Relaxed structures: amorphous SiO2/HfO2 with an oxide layer of 75% In and 25% Nb

Each slab has the added oxide between SiO2 below and HfO2 above. Learned potentials melted, quenched and relaxed it. DFT then relaxed only its middle, for up to 12 steps.

A slab (Hf24In6Nb2O110Si24), relaxed in r2SCAN:
166
Lattice="10.5 0 0 0 10.5 0 0 0 29" pbc="T T F"
O 6.931 1.698 5.12
O 6.355 4.455 5.35
O 7.755 9.486 5.344
O 8.863 3.273 5.469
O 6.727 7.056 5.619
O 9.401 7.14 5.707
Si 7.271 3.165 5.764
Si 6.895 0.259 5.922
O 5.298 10.439 5.924
O 0.881 2.665 5.957
O 4.234 6.1 6.034
Si 8.002 7.991 6.006
Si 5.842 5.8 6.165
O 1.516 6.285 6.173
O 3.029 1.208 6.542
Si 10.006 3.238 6.606
O 3.01 3.944 6.564
Si 10.464 6.344 6.713
Si 2.876 5.554 6.758
Si 2.219 2.569 6.876
Si 4.367 0.51 7.128
O 10.113 4.796 7.052
O 7.133 3.147 7.377
O 7.339 0.576 7.481
O 8.03 8.326 7.591
O 6.109 5.636 7.752
O 9.803 2.257 7.925
O 5.075 1.674 8.03
O 10.271 7.116 8.137
O 4.183 9.731 8.09
Si 6.678 1.872 8.247
O 2.779 5.827 8.358
O 1.797 2.549 8.456
Si 8.895 7.682 8.796
Si 0.365 2.211 9.137
Si 6.33 6.016 9.298
O 7.827 6.595 9.422
Si 3.402 6.692 9.573
O 5.012 6.927 9.566
O 2.795 8.182 9.601
Si 3.659 9.539 9.583
O 0.223 0.7 9.7
O 7.042 1.917 9.816
O 2.715 0.193 10.156
O 9.354 8.439 10.157
O 0.286 3.247 10.379
O 6.197 4.83 10.418
O 5.009 9.603 10.43
Si 1.261 0.244 10.859
O 2.965 6.016 10.943
Si 7.066 1.896 11.439
O 0.844 9.356 11.512
Si 10.142 8.273 11.575
Si 1.073 3.007 11.804
O 2.607 3.603 11.807
O 1.362 1.424 11.935
O 0.328 6.818 11.901
Si 5.618 9.614 11.896
O 6.511 0.488 12.046
Si 6.035 4.554 12.013
O 8.397 2.409 12.089
O 5.823 2.873 12.064
O 6.446 8.284 12.062
Si 3.094 5.078 12.222
O 4.645 5.033 12.678
O 7.261 5.106 12.896
O 9.287 8.549 12.935
O 0.328 3.686 13.012
O 4.422 9.938 13.024
In 8.899 3.929 13.435
O 2.241 5.727 13.434
In 4.63 1.513 13.507
Si 0.844 6.579 13.452
In 7.3 7.823 13.802
O 1.381 8.025 14.073
O 0.992 0.236 14.179
O 10.109 5.955 14.313
O 5.186 7.345 14.411
In 3.429 8.486 14.423
O 3.247 2.285 14.811
Hf 10.201 9.42 14.794
O 8.054 9.451 14.914
O 5.888 1.617 15.097
O 8.846 1.41 15.338
O 8.839 4.011 15.569
O 7.44 6.627 15.569
Hf 1.749 1.113 15.772
O 3.352 10.028 15.91
Hf 7.205 0.363 16.032
O 10.232 7.845 16.123
O 0.547 2.646 16.184
Si 9.46 2.612 16.222
Hf 9.216 6.131 16.218
Hf 5.474 6.403 16.201
O 3.695 7.441 16.486
In 4.447 2.576 16.561
O 0.497 10.167 16.601
O 5.894 9.413 16.708
O 5.551 4.462 16.828
Nb 3.947 9.061 17.513
O 2.731 1.702 17.592
O 6.034 1.904 17.73
O 8.258 10.375 17.705
O 8.864 2.462 17.76
O 8.699 5.126 17.9
O 1.535 7.016 18.012
O 5.702 7.184 18.013
O 8.86 7.709 18.137
Hf 0.316 8.688 18.064
Hf 7.199 3.637 18.248
O 2.415 9.641 18.469
Hf 7.062 8.907 18.582
O 5.035 9.614 18.998
O 3.455 5.051 19.28
O 0.072 10.285 19.305
Hf 1.89 1.118 19.447
Hf 8.973 1.016 19.46
In 5.537 1.051 19.637
O 6.788 4.978 19.591
Nb 1.862 6.1 19.596
Hf 8.976 6.287 19.614
O 0.304 5.123 19.688
Hf 5.12 6.141 19.683
O 7.346 2.438 19.932
O 0.251 2.18 19.977
O 0.129 7.608 20.036
O 7.359 10.283 19.985
O 3.648 1.941 20.064
O 3.59 7.454 20.067
O 7.201 7.488 20.089
O 1.93 1.105 21.696
O 5.433 1.106 21.695
O 8.928 1.1 21.693
O 8.933 6.349 21.692
O 1.924 6.354 21.694
O 5.431 6.357 21.691
O 1.931 3.631 21.884
O 5.43 3.632 21.882
O 8.93 3.626 21.888
O 1.93 8.881 21.885
O 5.43 8.883 21.883
O 8.931 8.877 21.885
Hf 0.18 2.512 22.177
Hf 3.68 2.515 22.177
Hf 7.179 2.513 22.178
Hf 0.179 7.761 22.178
Hf 3.678 7.766 22.174
Hf 7.179 7.764 22.173
Hf 1.929 5.098 23.276
Hf 5.43 5.099 23.273
Hf 8.93 5.097 23.276
Hf 1.93 10.348 23.277
Hf 5.431 10.349 23.276
Hf 8.93 10.346 23.276
O 0.178 1.137 23.648
O 3.68 1.14 23.648
O 3.678 6.39 23.644
O 7.179 6.391 23.644
O 7.18 1.139 23.652
O 0.181 3.947 23.703
O 3.68 3.949 23.702
O 7.177 3.95 23.703
O 0.177 6.388 23.653
O 0.18 9.197 23.704
O 3.681 9.198 23.704
O 7.179 9.198 23.699

A slab (Hf24In6Nb2O110Si24), relaxed in r2SCAN:
166
Lattice="10.5 0 0 0 10.5 0 0 0 29" pbc="T T F"
O 0.493 5.216 5.045
O 2.573 7.153 5.232
O 10.473 7.84 5.487
O 10.097 2.412 5.648
Si 1.056 6.641 5.67
O 5.292 7.533 5.752
O 3.752 9.564 5.785
O 7.954 8.522 5.898
Si 0.107 3.94 6.037
O 7.368 5.939 6.112
Si 3.743 7.962 6.085
O 5.491 1.182 6.251
Si 6.806 7.455 6.368
Si 9.496 8.738 6.44
O 10.063 10.273 6.375
O 2.925 1.389 6.524
Si 4.159 0.345 6.677
O 1.523 3.655 6.741
O 8.011 1.134 6.785
Si 9.605 1.288 6.756
O 6.892 3.44 6.905
O 9.396 4.462 6.974
Si 7.82 4.749 7.138
Si 6.64 1.864 7.182
O 1.114 6.364 7.262
Si 2.595 2.684 7.414
O 3.295 7.754 7.649
O 3.906 3.559 7.733
O 6.683 7.696 7.98
O 9.544 8.254 8.001
O 5.128 5.672 8.201
O 4.412 10.347 8.213
O 10.08 1.79 8.25
Si 2.109 6.927 8.394
O 6.284 1.548 8.747
O 7.615 5.301 8.656
O 2.072 2.208 8.85
Si 4.027 4.717 8.854
Si 6.416 6.373 8.864
O 2.685 5.593 9.128
Si 5.287 0.457 9.44
O 1.254 7.886 9.372
Si 0.605 1.981 9.485
Si 10.121 7.945 9.46
O 9.555 6.581 10.118
O 4.707 4.385 10.319
O 5.959 9.734 10.309
O 0.536 0.704 10.449
O 6.014 6.673 10.389
O 4.403 1.298 10.518
O 0.269 3.213 10.467
O 9.582 9.101 10.454
Si 5.206 5.575 11.357
Si 10.213 10.208 11.412
Si 9.78 6.333 11.717
Si 5.535 9.417 11.863
Si 0.233 3.611 12.035
O 3.952 9.076 11.975
Si 4.59 1.516 12.115
O 9.627 4.774 12.111
O 3.969 6.214 12.088
O 0.708 6.879 12.115
O 9.049 0.32 12.381
O 0.814 9.658 12.433
O 6.401 5.497 12.508
O 5.676 0.382 12.617
O 4.835 3.001 12.637
O 1.702 4.039 12.605
O 8.61 7.073 12.567
O 6.338 8.289 12.714
O 3.146 1.144 12.905
Si 7.092 6.871 13.024
O 10.226 2.478 13.064
In 2.265 6.076 13.079
Hf 2.546 9.688 13.172
Si 9.332 1.287 13.664
In 3.207 3.119 13.881
O 2.283 7.89 14.195
O 7.906 1.769 14.306
O 7.156 6.763 14.691
O 10.202 0.665 14.894
O 2.974 4.946 14.916
O 10.482 5.507 15.114
O 2.518 10.225 15.232
O 5.158 2.482 15.383
O 6.302 10.162 15.461
O 1.758 2.73 15.565
Nb 6.698 1.399 15.727
In 8.764 6.203 15.953
O 4.379 7.478 15.99
In 6.305 8.213 15.978
Nb 1.336 4.693 16.109
Hf 2.513 8.345 16.067
Hf 1.151 0.866 16.224
O 1.962 6.465 16.838
O 8.154 7.98 16.928
O 8.122 1.64 17.045
In 4.201 2.767 17.195
O 0.949 9.126 17.17
O 2.795 1.213 17.525
O 0.314 4.157 17.507
Hf 4.078 6.168 17.548
O 5.687 1.269 17.631
O 8.147 5.144 17.559
O 2.93 4.39 17.812
O 5.428 4.547 17.866
O 0.357 1.189 18.152
O 5.792 7.769 18.151
O 3.086 8.028 18.303
Hf 9.001 1.352 18.737
Hf 1.022 8.082 18.89
Hf 7.945 8.059 18.928
Hf 7.119 4.493 19.032
O 9.75 7.128 18.97
O 8.665 9.921 19.087
Hf 2.132 1.067 19.365
O 8.874 3.299 19.433
In 10.377 4.71 19.431
Hf 5.423 1.001 19.54
O 3.883 2.452 19.588
O 4.142 6.164 19.621
O 3.8 10.235 19.642
Hf 4.603 8.344 19.663
Hf 3.2 4.378 19.863
O 1.51 5.98 19.937
O 6.544 2.637 19.997
O 1.48 2.988 20.038
O 7.088 6.277 19.985
O 6.283 9.602 19.994
O 1.276 9.731 19.978
O 5.181 1.002 21.658
O 10.431 0.999 21.654
O 5.181 4.505 21.66
O 10.433 4.5 21.65
O 5.18 8.001 21.661
O 10.43 7.999 21.651
O 7.711 0.998 21.844
O 7.711 4.498 21.846
O 2.461 0.998 21.858
O 2.462 4.497 21.854
O 2.461 8 21.856
O 7.708 7.996 21.852
Hf 1.348 2.748 22.139
Hf 6.596 2.747 22.136
Hf 1.349 6.248 22.136
Hf 6.594 6.245 22.143
Hf 1.347 9.747 22.139
Hf 6.596 9.748 22.138
Hf 3.935 0.998 23.246
Hf 9.182 0.996 23.236
Hf 3.933 4.498 23.247
Hf 9.184 4.495 23.235
Hf 3.933 7.998 23.248
Hf 9.185 7.994 23.237
O 5.231 2.751 23.612
O 10.479 2.75 23.61
O 5.231 6.249 23.622
O 10.48 6.245 23.607
O 10.48 9.744 23.61
O 5.233 9.75 23.616
O 2.788 2.748 23.671
O 8.038 2.745 23.659
O 2.788 6.248 23.667
O 8.038 6.244 23.665
O 2.789 9.748 23.671
O 8.039 9.749 23.66

A slab (Hf24In6Nb2O110Si24), relaxed in r2SCAN:
166
Lattice="10.5 0 0 0 10.5 0 0 0 29" pbc="T T F"
O 1.396 0.926 5.144
O 4.021 1.155 5.185
O 2.792 8.955 5.191
O 6.609 2.054 5.339
O 0.823 3.657 5.449
Si 2.76 0.124 5.604
O 9.337 1.757 5.591
O 4.261 6.503 5.641
O 4.731 3.863 5.714
Si 0.438 2.083 5.834
Si 5.057 2.26 5.872
O 1.676 6.366 6.038
Si 2.963 7.455 6.021
Si 7.914 2.068 6.344
O 9.622 5.495 6.25
Si 0.707 5.04 6.388
Si 5.08 5.308 6.439
O 6.716 5.609 6.452
O 8.079 3.522 7.048
Si 8.201 5.135 7.021
O 2.84 0.066 7.223
O 0.707 1.94 7.416
O 7.493 1.018 7.535
O 5.08 1.998 7.485
O 3.342 8.028 7.498
O 5.368 9.921 7.798
O 1.086 4.467 7.9
O 4.499 5.243 7.968
Si 3.788 9.513 7.991
Si 6.01 0.874 8.214
O 8.447 5.785 8.478
Si 0.792 3.009 8.619
O 9.947 3.325 9.43
Si 4.252 5.384 9.601
O 0.225 6.599 9.576
O 3.69 9.23 9.603
O 1.929 2.523 9.663
Si 9.102 6.642 9.688
O 5.793 1.059 9.795
O 2.648 5.529 9.875
O 6.303 8.813 9.866
O 4.886 6.794 9.966
O 8.761 8.237 9.991
O 7.989 2.084 10.348
Si 4.845 8.342 10.363
Si 1.44 6.28 10.589
Si 9.463 2.47 10.71
O 4.837 4.334 10.742
O 0.021 1.251 10.895
Si 7.528 8.858 10.883
Si 6.768 1.332 11.05
O 8.556 5.851 10.975
Si 1.603 1.712 11.059
O 2.582 0.55 11.378
O 7.436 10.379 11.506
O 1.769 7.501 11.595
O 0.795 5.349 11.806
O 4.651 8.535 11.937
O 9.511 3.392 12.04
O 6.103 2.414 12.068
O 7.298 7.819 12.14
Si 5.511 3.959 12.224
O 1.579 2.846 12.262
In 2.722 9.298 12.325
Si 7.817 6.242 12.361
Si 0.432 3.942 12.565
O 6.655 5.114 12.556
Hf 0.645 6.91 13.445
O 0.805 8.987 13.369
O 4.507 3.935 13.522
O 9.026 6.39 13.451
O 3.885 9.79 13.945
O 0.395 4.406 14.082
In 5.889 9.06 14.071
O 7.183 0.177 14.253
O 9.771 1.147 14.474
O 2.177 6.637 14.571
O 6.916 7.336 14.761
O 1.736 0.953 15.093
Si 4.226 3.447 15.098
Hf 0.365 9.938 15.058
Si 8.334 0.716 15.207
O 4.486 1.867 15.219
In 0.781 2.756 15.262
O 10.337 7.543 15.317
Nb 8.461 6.817 15.612
Hf 3.588 0.192 15.664
O 2.715 3.72 15.74
O 8.645 5.042 15.93
O 5.184 9.432 16.035
O 8.992 9.853 15.996
O 5.316 4.177 16.097
O 1.937 9.203 16.093
O 8.059 1.985 16.181
Hf 1.774 7.156 16.441
O 0.074 3.127 17.177
Hf 8.528 3.477 17.367
O 8.074 7.518 17.352
O 0.942 5.744 17.612
O 3.293 7.8 17.718
O 0.199 0.171 17.931
O 3.607 0.163 17.852
In 2.089 4.041 17.931
O 3.804 5.374 17.888
O 0.308 8.066 17.872
Nb 5.425 4.276 18.013
O 7.206 5.091 17.98
In 5.399 9.263 18.009
O 7.285 10.223 18.116
Hf 9.105 9.277 18.163
O 6.648 2.697 18.308
In 1.934 9.354 18.396
O 4.16 2.918 18.478
O 8.969 2.513 19.173
O 1.84 2.524 19.297
O 5.615 7.687 19.274
Hf 0.16 1.481 19.437
Hf 7.45 6.557 19.404
Hf 7.303 1.203 19.458
Hf 3.589 1.358 19.512
Hf 0.322 6.631 19.462
Hf 3.674 6.669 19.46
O 8.976 7.901 19.671
O 9.047 0.064 19.935
O 5.425 0.345 19.896
O 5.478 5.223 19.881
O 2.014 5.288 19.93
O 9.108 5.37 19.882
O 1.987 7.817 19.901
O 1.96 0.156 20.013
O 0.25 1.245 21.578
O 3.76 1.245 21.58
O 7.249 1.246 21.581
O 0.254 6.496 21.578
O 3.758 6.494 21.579
O 7.252 6.496 21.579
O 0.254 3.965 21.767
O 3.756 3.964 21.769
O 7.258 3.966 21.771
O 0.25 9.216 21.782
O 3.753 9.216 21.779
O 7.248 9.215 21.78
Hf 2.006 5.079 22.056
Hf 5.506 5.082 22.056
Hf 9.005 5.08 22.058
Hf 2.002 10.327 22.063
Hf 5.502 10.332 22.068
Hf 8.998 10.328 22.065
Hf 0.252 2.493 23.162
Hf 3.754 2.493 23.163
Hf 7.254 2.494 23.165
Hf 0.251 7.739 23.168
Hf 3.752 7.74 23.168
Hf 7.248 7.74 23.169
O 2.002 1.193 23.535
O 5.503 1.197 23.544
O 8.999 1.194 23.537
O 2.002 6.44 23.534
O 5.503 6.442 23.538
O 9.002 6.442 23.536
O 2.003 3.635 23.581
O 5.505 3.64 23.582
O 9.007 3.638 23.587
O 2.002 8.883 23.59
O 5.499 8.887 23.597
O 8.998 8.884 23.592

A slab (Hf24In6Nb2O110Si24), relaxed in r2SCAN:
166
Lattice="10.5 0 0 0 10.5 0 0 0 29" pbc="T T F"
O 1.267 0.123 5.192
O 0.49 7.967 5.297
O 6.557 0.323 5.387
O 2.345 2.781 5.364
O 9.202 10.196 5.433
O 3.813 0.568 5.504
O 9.549 5.747 5.685
Si 2.338 1.19 5.822
O 1.743 5.409 5.849
O 5.148 8.707 5.793
Si 0.176 9.542 5.764
O 7.135 4.186 6.01
Si 5.132 10.328 6.05
O 4.388 4.452 6.077
Si 0.481 6.482 6.082
O 7.004 6.656 6.106
Si 2.765 4.144 6.219
Si 7.849 10.387 6.317
Si 8.097 5.47 6.386
Si 6.256 7.944 6.724
Si 5.749 4.013 6.901
O 7.51 8.94 6.988
O 1.971 1.234 7.405
O 0.181 9.492 7.379
O 5.652 2.505 7.455
O 7.8 0.941 7.579
O 5.297 0.058 7.675
O 0.517 6.892 7.657
O 2.685 3.723 7.79
O 8.501 5.274 7.961
O 5.387 7.601 8.055
Si 6.307 1.23 8.226
O 5.978 4.854 8.291
Si 0.326 8.301 8.447
Si 2.272 2.344 8.535
Si 7.333 5.271 9.124
O 9.412 8.221 9.225
O 0.934 2.82 9.381
O 1.439 8.73 9.525
O 3.328 1.935 9.745
Si 5.544 7.449 9.666
O 6.322 0.996 9.811
O 6.999 6.715 9.818
O 9.753 0.259 10.094
O 7.711 4.247 10.303
O 2.313 5.059 10.3
O 5.318 8.943 10.332
O 4.495 6.455 10.408
Si 9.202 9.297 10.412
Si 1.147 3.985 10.549
Si 6.338 10.148 10.74
O 7.687 9.319 10.812
O 10.294 4.611 10.983
Si 1.269 8.892 11.142
Si 3.643 5.359 11.209
Si 3.442 2.47 11.304
O 4.297 3.852 11.362
In 0.268 1.27 11.528
O 1.881 7.505 11.63
O 1.857 2.898 11.693
O 10.149 8.684 11.655
O 1.706 10.335 11.673
Nb 8.613 4.118 12.015
O 6.24 0.331 12.195
O 9.488 2.517 12.444
O 3.932 1.432 12.454
O 3.287 5.816 12.749
O 6.958 3.628 12.929
O 8.925 5.57 13.053
Si 2.335 7.108 13.124
Si 5.184 0.767 13.299
O 7.688 8.194 13.408
In 9.6 7.424 13.664
O 2.82 8.483 13.742
O 1.029 6.514 13.975
O 5.207 7.236 14.078
O 5.099 10.001 14.286
O 5.575 1.973 14.369
Si 6.536 3.4 14.454
Nb 6.413 8.571 14.635
O 0.059 9.35 14.789
O 5.343 4.341 15.048
O 7.747 3.324 15.458
In 2.119 9.235 15.474
O 7.886 9.829 15.519
In 3.84 2.432 15.621
Hf 4.764 6.16 15.712
In 1.209 5.546 15.867
O 9.173 7.567 15.907
Si 9.345 9.21 15.884
O 2.905 0.604 15.979
O 2.811 4.174 16.021
O 2.927 7.119 16.073
O 6.253 7.446 16.262
O 9.954 4.853 16.544
Hf 8.499 3.775 17.296
O 9.707 9.708 17.392
O 9.563 2.031 17.663
O 4.276 2.301 17.654
O 4.399 5.728 17.737
In 7.98 7.34 17.745
O 1.733 9.136 17.667
O 7.022 2.158 17.846
O 7.251 5.376 17.815
O 4.203 9.174 17.845
O 1.808 2.244 18.036
O 1.728 5.718 17.981
Hf 3.045 0.465 18.139
O 7.122 9.274 18.053
Hf 8.192 0.523 18.211
Hf 2.972 3.96 18.248
Hf 3.074 7.468 18.253
O 9.76 7.38 18.945
O 9.67 4.06 19.203
Hf 0.332 9.213 19.238
Hf 0.262 2.228 19.312
Hf 5.686 2.271 19.358
Hf 5.812 5.608 19.367
Hf 0.282 5.684 19.434
Hf 5.614 9.174 19.376
O 4.491 0.524 19.519
O 9.665 0.398 19.632
O 4.418 3.964 19.594
O 4.485 7.394 19.64
O 1.709 0.307 19.725
O 6.967 7.348 19.783
O 1.683 7.542 19.812
O 6.964 0.523 19.867
O 6.902 3.909 19.908
O 1.656 3.988 19.856
O 0.539 2.19 21.481
O 5.786 2.196 21.486
O 0.531 5.694 21.485
O 5.783 5.69 21.471
O 0.533 9.184 21.486
O 5.786 9.185 21.479
O 3.064 2.188 21.68
O 8.312 2.192 21.674
O 3.057 5.689 21.673
O 8.31 5.692 21.683
O 3.061 9.188 21.674
O 8.311 9.193 21.687
Hf 1.948 0.438 21.965
Hf 7.199 0.442 21.97
Hf 1.947 3.939 21.964
Hf 7.196 3.942 21.965
Hf 1.943 7.439 21.968
Hf 7.198 7.441 21.965
Hf 4.532 2.189 23.069
Hf 9.783 2.192 23.063
Hf 4.534 5.689 23.056
Hf 9.781 5.691 23.072
Hf 4.532 9.186 23.062
Hf 9.784 9.19 23.073
O 0.577 0.441 23.436
O 5.825 0.438 23.437
O 0.576 3.942 23.436
O 5.826 3.946 23.437
O 0.575 7.441 23.446
O 5.825 7.436 23.432
O 3.385 0.437 23.493
O 8.637 0.448 23.498
O 3.385 3.94 23.49
O 8.634 3.939 23.493
O 3.385 7.439 23.489
O 8.633 7.442 23.498

A slab (Hf24In6Nb2O110Si24), relaxed in r2SCAN:
166
Lattice="10.5 0 0 0 10.5 0 0 0 29" pbc="T T F"
O 7.506 3.908 5.036
O 5.923 6.235 5.226
O 10.264 2.8 5.313
Si 8.931 3.667 5.822
Si 6.281 4.722 5.797
O 1.143 0.468 5.943
O 2.437 2.69 5.95
O 4.933 3.802 5.869
O 3.517 6.931 5.854
O 5.306 8.948 5.867
O 9.44 5.187 6.132
Si 5.055 7.336 6.091
O 4.754 1.205 6.161
Si 0.943 2.064 6.229
O 1.452 8.335 6.349
Si 3.985 2.627 6.498
O 1.377 5.684 6.674
Si 4.836 10.209 6.826
Si 2.263 7.018 6.857
Si 1.723 9.815 6.928
O 8.547 2.899 7.205
O 6.855 5.044 7.286
O 3.308 9.922 7.253
Si 10.419 5.594 7.353
O 5.298 7.05 7.678
O 0.447 2.175 7.798
O 3.798 2.827 8.102
O 10.167 6.987 8.129
O 5.816 10.239 8.132
Si 6.586 6.3 8.27
O 7.691 7.498 8.335
O 1.031 9.946 8.35
Si 9.658 3 8.383
O 2.628 7.058 8.438
O 10.247 4.505 8.535
Si 9.07 7.505 9.196
O 6.354 2.76 9.29
Si 4.74 2.584 9.441
O 8.95 2.474 9.742
Si 5.175 10.084 9.655
O 6.334 5.814 9.771
Si 2.993 7.682 9.847
O 4.028 8.914 9.815
O 9.61 8.921 9.773
Si 0.657 9.438 9.861
O 4.455 1.055 9.969
O 8.82 6.467 10.417
O 1.57 8.198 10.4
Si 7.504 2.781 10.459
O 4.374 3.746 10.529
O 6.352 9.649 10.618
O 3.508 6.391 10.67
Si 7.441 5.788 10.977
O 0.935 0.003 11.084
O 1.948 4.095 11.123
Si 3.361 4.867 11.144
O 7.662 4.205 11.236
O 6.989 1.693 11.552
O 6.908 6.641 12.22
In 6.484 8.597 12.303
In 2.127 2.598 12.464
O 3.769 5.089 12.746
Si 1.093 10.161 12.716
Si 7.525 1.191 13.006
O 8.971 1.974 12.991
O 7.776 10.054 13.133
O 10.487 9.155 13.228
O 2.613 9.69 13.16
O 0.992 1.174 13.373
O 3.855 2.529 13.676
O 1.022 3.711 13.849
O 5.109 9.031 13.779
O 6.288 4.544 13.914
Nb 4.473 4.166 14.164
O 6.536 1.522 14.253
Nb 10.067 2.765 14.32
Si 3.557 9.02 14.317
O 8.893 4.196 14.451
O 2.967 7.569 14.722
In 9.147 9.44 14.722
Si 7.516 4.956 14.901
O 7.891 6.535 14.973
O 9.335 0.982 15.267
In 5.838 10.494 15.441
O 3.671 4.838 15.731
O 3.826 9.869 15.725
Hf 2.336 6.37 16.15
O 0.014 8.486 16.081
O 7.518 9.43 16.107
O 0.589 5.502 16.206
O 7.133 4.348 16.314
In 9.386 6.668 16.317
O 10.435 2.761 16.43
Si 9.41 1.518 16.775
O 2.188 7.815 17.606
O 8.252 2.187 17.652
O 5.657 0.092 17.762
O 9.654 0.245 17.763
O 5.543 7.979 17.876
O 5.483 2.728 17.983
O 2.192 2.81 18.023
Hf 0.564 4.11 18.048
O 9.108 5.169 17.995
O 2.33 5.315 18.01
O 8.951 7.957 17.993
Hf 0.45 9.098 18.034
In 3.833 9.31 17.991
O 1.993 10.436 18.011
Hf 7.167 9.073 18.148
O 5.491 5.231 18.19
Hf 7.157 3.953 18.257
Hf 3.888 3.886 18.477
O 0.084 2.532 19.307
Hf 2.03 1.305 19.489
Hf 5.56 1.323 19.484
Hf 5.511 6.678 19.546
O 0.395 7.725 19.546
Hf 8.992 1.324 19.592
Hf 9.027 6.549 19.563
Hf 2.149 6.655 19.584
O 3.78 7.766 19.718
O 7.278 7.702 19.752
O 7.38 10.396 19.783
O 3.853 0.004 19.894
O 3.834 2.473 19.894
O 7.294 2.495 19.869
O 0.417 5.18 19.883
O 7.404 5.195 19.961
O 0.288 10.489 20.001
O 3.777 5.204 20.052
O 2.08 1.081 21.644
O 5.581 1.085 21.644
O 9.081 1.08 21.645
O 2.079 6.328 21.628
O 5.577 6.332 21.627
O 9.083 6.329 21.631
O 2.08 3.799 21.829
O 5.582 3.803 21.831
O 9.084 3.799 21.827
O 2.079 9.053 21.835
O 5.581 9.057 21.839
O 9.079 9.053 21.835
Hf 0.332 4.915 22.11
Hf 3.83 4.915 22.109
Hf 7.334 4.915 22.108
Hf 0.33 10.167 22.127
Hf 3.83 10.167 22.126
Hf 7.331 10.169 22.128
Hf 2.081 2.33 23.226
Hf 5.582 2.333 23.226
Hf 9.083 2.333 23.226
Hf 2.079 7.574 23.217
Hf 5.58 7.575 23.217
Hf 9.08 7.577 23.218
O 0.334 1.034 23.603
O 3.832 1.033 23.602
O 7.332 1.035 23.603
O 0.331 3.477 23.645
O 3.83 3.476 23.642
O 7.334 3.478 23.641
O 0.333 6.279 23.587
O 3.829 6.278 23.585
O 7.328 6.28 23.581
O 0.328 8.721 23.648
O 3.828 8.719 23.646
O 7.331 8.721 23.65
